Relaxed crystal structures

SrTiGeO5 (C2/c), relaxed in r2SCAN:
{"group": "C2/c", "cell": {"a": 6.795, "b": 9.082, "c": 7.201, "beta": 113.31}, "sites": [["Sr", "4e", 0, 0.1709, 0.25], ["Ti", "4b", 0.5, 0, 0.5], ["Ge", "4e", 0, 0.1863, 0.75], ["O", "4e", 0.5, 0.0585, 0.75], ["O", "8f", 0.1942, 0.067, 0.9168], ["O", "8f", 0.4018, 0.2051, 0.3964]]}

BaSrTiO4 (P21), relaxed in r2SCAN:
{"group": "P2_1", "cell": {"a": 5.844, "b": 5.841, "c": 7.964, "beta": 100.38}, "sites": [["Sr", "2a", 0.2241, 0.25, 0.5285], ["Ba", "2a", 0.6901, 0.2354, 0.1578], ["Ti", "2a", 0.2279, 0.7353, 0.3065], ["O", "2a", 0.3747, 0.7067, 0.5274], ["O", "2a", 1.0267, 0.498, 0.2845], ["O", "2a", 0.0411, -0.0161, 0.2986], ["O", "2a", 0.4613, 0.7363, 0.1793]]}

BaSrTiO4 (C2/m), relaxed in r2SCAN:
{"group": "C2/m", "cell": {"a": 12.137, "b": 5.875, "c": 7.313, "beta": 116.82}, "sites": [["Ba", "4i", 0.5245, 0, 0.2487], ["Sr", "4i", 0.8387, 0, 0.2318], ["Ti", "4i", 0.1789, 0, 0.2288], ["O", "4i", 0.3466, 0, 0.3657], ["O", "4i", 0.09, 0, 0.3776], ["O", "8j", 0.145, 0.2488, 0.0671]]}

BaSrTiO4 (P-1), relaxed in r2SCAN:
{"group": "P-1", "cell": {"a": 5.889, "b": 6.686, "c": 7.335, "alpha": 64.09, "beta": 88.52, "gamma": 65.68}, "sites": [["Ba", "2i", 0.1673, 0.18, 0.2602], ["Sr", "2i", 0.4952, 0.46, 0.7436], ["Ti", "2i", 0.1787, 0.1466, 0.7289], ["O", "2i", 0.12, 0.7669, 0.4178], ["O", "2i", 0.1433, 0.3195, 0.8711], ["O", "2i", 0.3285, 0.8036, 0.8712], ["O", "2i", 0.3896, 0.2255, 0.5577]]}

BaSrTiO4 (Cmcm), relaxed in r2SCAN:
{"group": "Cmcm", "cell": {"a": 6.144, "b": 10.198, "c": 7.766}, "sites": [["Ba", "4c", 0, 0.3179, 0.25], ["Sr", "4a", 0, 0, 0], ["Ti", "4c", 0, 0.6559, 0.25], ["O", "8f", 0, 0.2371, 0.5662], ["O", "8g", 0.2378, 0.5461, 0.25]]}

SrCaTiO4 (Cmcm), relaxed in r2SCAN:
{"group": "Cmcm", "cell": {"a": 5.974, "b": 9.709, "c": 7.352}, "sites": [["Sr", "4c", 0, 0.3191, 0.25], ["Ca", "4a", 0, 0, 0], ["Ti", "4c", 0, 0.6545, 0.25], ["O", "8f", 0, 0.2332, 0.5569], ["O", "8g", 0.2432, 0.5382, 0.25]]}

SrCaTiO4 (Ama2), relaxed in r2SCAN:
{"group": "Ama2", "cell": {"a": 7.294, "b": 9.633, "c": 5.967}, "sites": [["Sr", "4b", 0.25, 0.1834, 0], ["Ca", "4a", 0, 0, 0.4659], ["Ti", "4b", 0.25, 0.347, 0.4512], ["O", "4b", 0.25, 0.4515, 0.7094], ["O", "4b", 0.25, 0.4763, 0.2245], ["O", "8c", 0.0569, 0.2354, 0.4008]]}

SrCaTiO4 (Aem2), relaxed in r2SCAN:
{"group": "Aem2", "cell": {"a": 5.497, "b": 5.443, "c": 12.181}, "sites": [["Sr", "4c", 0.2453, 0.25, 0.354], ["Ca", "4c", 0.2691, 0.25, 0.6455], ["Ti", "4c", 0.2503, 0.25, 0.0034], ["O", "4a", 0, 0, 0.0152], ["O", "4b", 0.5, 0, 0.9939], ["O", "4c", 0.2967, 0.25, 0.1602], ["O", "4c", 0.2259, 0.25, 0.8368]]}
